Relaxed structures: Pm-3m Fe4N(110) on I-42d CuGaS2(110)

2 cells of Fe4N(110) on 1 of CuGaS2(110), with [1-1-1] along [1-11]; the film is strained by −1.0% and −2.4% in the plane and +1.9% along its normal. The learned potential PET-MAD placed the film on the substrate, for up to three pairs of terminations. DFT then relaxed up to 6 Å on each side of the interface, with the rest of the substrate held and the rest of the film rigid, and the same atoms of each slab alone.

The interface (12 Cu, 40 Fe, 12 Ga, 10 N and 24 S atoms), relaxed in r2SCAN+rVV10:
98
Lattice="6.4373 0 0 -2.0646 6.0972 0 0 0 48" pbc="T T F"
S 3.248 2.337 6.52
S -1.048 5.406 6.845
Ga 2.928 0.373 7.365
Cu 5.068 3.237 7.374
Cu 2.353 2.87 8.542
S 2.195 5.25 8.72
Ga 4.312 6.092 8.717
S 0.088 2.283 8.753
S 3.263 2.287 10.586
Ga -1.013 3.061 10.596
S -1.018 5.346 10.604
Cu 1.143 6.093 10.582
Cu 0 0 12.473
S 0.029 2.285 12.474
Ga 2.186 3.049 12.473
S 2.218 5.337 12.471
Ga 3.219 0 14.348
Cu -1.032 3.049 14.348
S -1.003 5.334 14.347
S 3.25 2.288 14.35
Ga 0 0 16.224
S 0.031 2.288 16.222
Cu 2.186 3.049 16.224
S 2.216 5.334 16.226
Cu 3.219 0 18.1
S 3.248 2.285 18.098
Ga -1.032 3.049 18.1
S -1.001 5.337 18.102
Cu 0 0 19.976
S 0.029 2.285 19.977
Ga 2.186 3.049 19.976
S 2.218 5.337 19.974
S -1.003 5.334 21.85
Ga 3.219 0 21.851
S 3.25 2.288 21.853
Cu -1.032 3.049 21.851
S 0.048 2.281 23.683
S 2.229 5.32 23.705
Ga -2.056 6.094 23.747
Cu 2.189 3.045 23.75
Cu 3.218 0.013 25.544
Ga 5.358 3.031 25.502
S 3.22 2.288 25.649
S -1.002 5.33 25.638
S -0.121 2.252 27.401
S 2.227 5.321 27.372
Cu -1.874 5.957 27.774
Ga 2.995 2.562 27.97
Fe 0.573 5.991 28.91
Fe -1.156 3.638 28.995
Fe 1.053 1.723 29.365
Fe 3.088 4.683 29.374
N -0.352 2.622 30.48
N 1.794 5.699 30.482
Fe 5.037 1.062 30.612
Fe 2.982 2.547 30.555
Fe -1.395 5.665 30.56
Fe 0.82 4.087 30.704
Fe 2.721 0.397 31.811
Fe 4.937 3.444 31.831
Fe 0.623 1.921 31.944
Fe 2.783 4.979 31.951
N 1.697 1.132 33.271
Fe 4.867 1.173 33.264
Fe 2.767 2.678 33.283
Fe 0.619 4.216 33.303
N 3.883 4.187 33.266
Fe -1.504 5.738 33.276
Fe 2.743 0.382 34.648
Fe 0.617 1.906 34.648
Fe 4.929 3.431 34.648
Fe 2.803 4.955 34.648
Fe 4.898 1.144 36.013
N -0.446 2.668 36.013
Fe 2.773 2.668 36.013
Fe 0.647 4.193 36.013
Fe -1.478 5.717 36.013
N 1.741 5.717 36.013
Fe 2.743 0.382 37.378
Fe 0.617 1.906 37.378
Fe 4.929 3.431 37.378
Fe 2.803 4.955 37.378
N 1.68 1.144 38.742
Fe 4.898 1.144 38.742
Fe 2.773 2.668 38.742
Fe 0.647 4.193 38.742
N 3.866 4.193 38.742
Fe -1.478 5.717 38.742
Fe 2.743 0.382 40.107
Fe 0.617 1.906 40.107
Fe 4.929 3.431 40.107
Fe 2.803 4.955 40.107
Fe 4.898 1.144 41.472
N -0.446 2.668 41.472
Fe 2.773 2.668 41.472
Fe 0.647 4.193 41.472
Fe -1.478 5.717 41.472
N 1.741 5.717 41.472

The strained slab of Pm-3m Fe4N(110) alone (40 Fe and 10 N atoms), relaxed in r2SCAN+rVV10:
50
Lattice="6.4373 0 0 -2.0646 6.0972 0 0 0 25.6" pbc="T T F"
Fe 2.927 0.218 6.702
Fe 1.062 1.554 6.702
Fe 5.114 3.268 6.702
Fe 3.247 4.601 6.702
N -0.131 2.411 7.921
N 2.055 5.459 7.921
Fe 5.213 0.886 8.023
Fe 3.087 2.41 7.983
Fe 0.962 3.935 8.025
Fe -1.164 5.459 7.983
Fe 3.068 0.117 9.368
Fe 0.92 1.656 9.368
Fe 5.254 3.165 9.368
Fe 3.107 4.705 9.368
N 1.994 0.887 10.738
Fe 5.213 0.886 10.749
Fe 3.087 2.411 10.738
Fe 0.962 3.935 10.749
N 4.181 3.935 10.738
Fe -1.163 5.459 10.738
Fe 3.057 0.124 12.118
Fe 0.932 1.649 12.118
Fe 5.243 3.173 12.118
Fe 3.118 4.697 12.118
Fe 5.213 0.886 13.482
N -0.131 2.411 13.482
Fe 3.087 2.411 13.482
Fe 0.962 3.935 13.482
Fe -1.163 5.459 13.482
N 2.055 5.459 13.482
Fe 3.057 0.124 14.847
Fe 0.932 1.649 14.847
Fe 5.243 3.173 14.847
Fe 3.118 4.697 14.847
N 1.994 0.886 16.212
Fe 5.213 0.886 16.212
Fe 3.087 2.411 16.212
Fe 0.962 3.935 16.212
N 4.181 3.935 16.212
Fe -1.163 5.459 16.212
Fe 3.057 0.124 17.576
Fe 0.932 1.649 17.576
Fe 5.243 3.173 17.576
Fe 3.118 4.697 17.576
Fe 5.213 0.886 18.941
N -0.131 2.411 18.941
Fe 3.087 2.411 18.941
Fe 0.962 3.935 18.941
Fe -1.163 5.459 18.941
N 2.055 5.459 18.941

The interface (12 Cu, 40 Fe, 12 Ga, 10 N and 24 S atoms), relaxed in r2SCAN+rVV10:
98
Lattice="6.4373 0 0 -2.0646 6.0972 0 0 0 50.4" pbc="T T F"
S 3.248 2.337 7.667
S -1.048 5.406 7.991
Ga 2.928 0.373 8.512
Cu 5.068 3.237 8.52
Cu 2.353 2.87 9.688
S 0.088 2.283 9.899
S 2.195 5.25 9.866
Ga 4.312 6.092 9.864
S 3.263 2.287 11.733
Ga -1.013 3.061 11.743
Cu 1.143 6.093 11.728
S -1.018 5.346 11.75
Cu 0 0 13.619
S 0.029 2.285 13.621
Ga 2.186 3.049 13.619
S 2.218 5.337 13.617
Ga 3.219 0 15.495
S 3.25 2.288 15.496
Cu -1.032 3.049 15.495
S -1.003 5.334 15.493
Ga 0 0 17.37
S 0.031 2.288 17.369
Cu 2.186 3.049 17.37
S 2.216 5.334 17.372
Cu 3.219 0 19.246
S 3.248 2.285 19.244
Ga -1.032 3.049 19.246
S -1.001 5.337 19.248
Cu 0 0 21.122
S 0.029 2.285 21.124
Ga 2.186 3.049 21.122
S 2.218 5.337 21.12
Ga 3.219 0 22.998
S 3.25 2.288 23
Cu -1.032 3.049 22.998
S -1.003 5.334 22.996
S 0.075 2.323 24.83
S 2.239 5.31 24.842
Ga -0.001 0.042 24.871
Cu 2.245 3.012 24.948
Cu 3.139 0.098 26.56
Ga -1.058 3.146 26.631
S -1.062 5.421 26.785
S 3.305 2.326 26.934
S 0.234 2.384 28.396
S 2.177 5.286 28.386
Ga 4.046 1.644 29.294
Fe 6.09 0.318 29.392
Fe 2.102 3.283 29.425
Cu 0.104 4.811 29.435
N -1.21 5.59 30.631
Fe -0.157 2.477 30.77
Fe 2.102 5.574 30.839
Fe 2.035 0.947 30.911
N 3.064 2.534 30.863
Fe 4.262 3.996 30.912
Fe 6.241 0.259 32.133
Fe -0.164 4.842 32.116
Fe 4.114 1.772 32.215
Fe 1.946 3.32 32.172
N 0.893 4.079 33.544
Fe 1.944 1.028 33.565
N 5.191 0.999 33.558
Fe -0.187 2.548 33.553
Fe 4.114 4.072 33.556
Fe 2.005 5.588 33.569
Fe 6.241 0.249 34.926
Fe 4.112 1.773 34.938
Fe 1.966 3.299 34.929
Fe -0.161 4.827 34.926
Fe 1.947 1.01 36.315
Fe -0.178 2.534 36.315
N 3.041 2.534 36.315
Fe 4.134 4.059 36.315
N -1.21 5.583 36.315
Fe 2.008 5.583 36.315
Fe 6.229 0.248 37.679
Fe 4.103 1.772 37.679
Fe 1.978 3.297 37.679
Fe -0.148 4.821 37.679
Fe 1.947 1.01 39.044
N 5.166 1.01 39.044
Fe -0.178 2.534 39.044
N 0.915 4.059 39.044
Fe 4.134 4.059 39.044
Fe 2.008 5.583 39.044
Fe 6.229 0.248 40.409
Fe 4.103 1.772 40.409
Fe 1.978 3.297 40.409
Fe -0.148 4.821 40.409
Fe 1.947 1.01 41.773
Fe -0.178 2.534 41.773
N 3.041 2.534 41.773
Fe 4.134 4.059 41.773
N -1.21 5.583 41.773
Fe 2.008 5.583 41.773
Fe 6.229 0.248 43.138
Fe 1.978 3.297 43.138

The strained slab of Pm-3m Fe4N(110) alone (40 Fe and 10 N atoms), relaxed in r2SCAN+rVV10:
50
Lattice="6.4373 0 0 -2.0646 6.0972 0 0 0 26.88" pbc="T T F"
Fe 6.063 0.244 7.061
Fe 1.812 3.293 7.061
N 3.202 2.296 7.822
N -1.049 5.345 7.822
Fe 2.213 0.698 7.955
Fe 4.399 3.746 7.955
Fe 0.114 2.203 8.346
Fe 2.3 5.252 8.345
Fe 4.284 1.521 9.169
Fe 0.033 4.569 9.169
Fe 2.233 2.992 9.489
Fe -2.018 6.04 9.489
Fe 2.062 0.806 10.673
N 5.24 0.835 10.687
N 0.989 3.884 10.687
Fe 4.248 3.854 10.673
Fe -0.076 2.339 10.786
Fe 2.11 5.388 10.786
Fe 4.095 1.656 12
Fe -0.156 4.705 12
Fe 6.24 0.117 12.107
Fe 1.989 3.166 12.107
Fe 1.97 0.872 13.44
Fe -0.155 2.396 13.44
N 3.063 2.396 13.44
Fe 4.157 3.92 13.44
N -1.188 5.445 13.44
Fe 2.031 5.445 13.44
Fe 6.252 0.11 14.805
Fe 4.126 1.634 14.805
Fe 2.001 3.158 14.805
Fe -0.125 4.683 14.805
Fe 1.97 0.872 16.169
N 5.189 0.872 16.169
Fe -0.155 2.396 16.169
N 0.938 3.92 16.169
Fe 4.157 3.92 16.169
Fe 2.031 5.445 16.169
Fe 6.252 0.11 17.534
Fe 4.126 1.634 17.534
Fe 2.001 3.158 17.534
Fe -0.125 4.683 17.534
Fe 1.97 0.872 18.899
Fe -0.155 2.396 18.899
N 3.063 2.396 18.899
Fe 4.157 3.92 18.899
N -1.188 5.445 18.899
Fe 2.031 5.445 18.899
Fe 6.252 0.11 20.263
Fe 2.001 3.158 20.263

The strained slab of Pm-3m Fe4N(110) alone (40 Fe and 10 N atoms), relaxed in r2SCAN+rVV10:
50
Lattice="6.4373 0 0 -2.0646 6.0972 0 0 0 25.6" pbc="T T F"
N 4.109 1.661 6.536
N -0.143 4.71 6.536
Fe 3.053 0.11 6.611
Fe 5.239 3.159 6.611
Fe 0.915 1.643 7.013
Fe 3.102 4.692 7.013
Fe 5.163 0.905 7.941
Fe 0.912 3.954 7.941
Fe 3.072 2.405 7.959
Fe -1.179 5.453 7.959
Fe 3.012 0.14 9.323
Fe 5.198 3.188 9.323
N 6.233 0.138 9.364
Fe 0.888 1.662 9.391
N 1.982 3.187 9.364
Fe 3.074 4.711 9.391
Fe 5.156 0.91 10.727
Fe 3.044 2.424 10.74
Fe 0.905 3.958 10.727
Fe -1.207 5.473 10.74
Fe 3.011 0.14 12.118
Fe 0.886 1.664 12.118
N 4.104 1.664 12.118
Fe 5.198 3.188 12.118
N -0.147 4.713 12.118
Fe 3.072 4.713 12.118
Fe 5.167 0.902 13.482
Fe 3.042 2.426 13.482
Fe 0.916 3.95 13.482
Fe -1.209 5.475 13.482
Fe 3.011 0.14 14.847
N 6.23 0.14 14.847
Fe 0.886 1.664 14.847
N 1.979 3.188 14.847
Fe 5.198 3.188 14.847
Fe 3.072 4.713 14.847
Fe 5.167 0.902 16.212
Fe 3.042 2.426 16.212
Fe 0.916 3.95 16.212
Fe -1.209 5.475 16.212
Fe 3.011 0.14 17.576
Fe 0.886 1.664 17.576
N 4.104 1.664 17.576
Fe 5.198 3.188 17.576
N -0.147 4.713 17.576
Fe 3.072 4.713 17.576
Fe 5.167 0.902 18.941
Fe 3.042 2.426 18.941
Fe 0.916 3.95 18.941
Fe -1.209 5.475 18.941
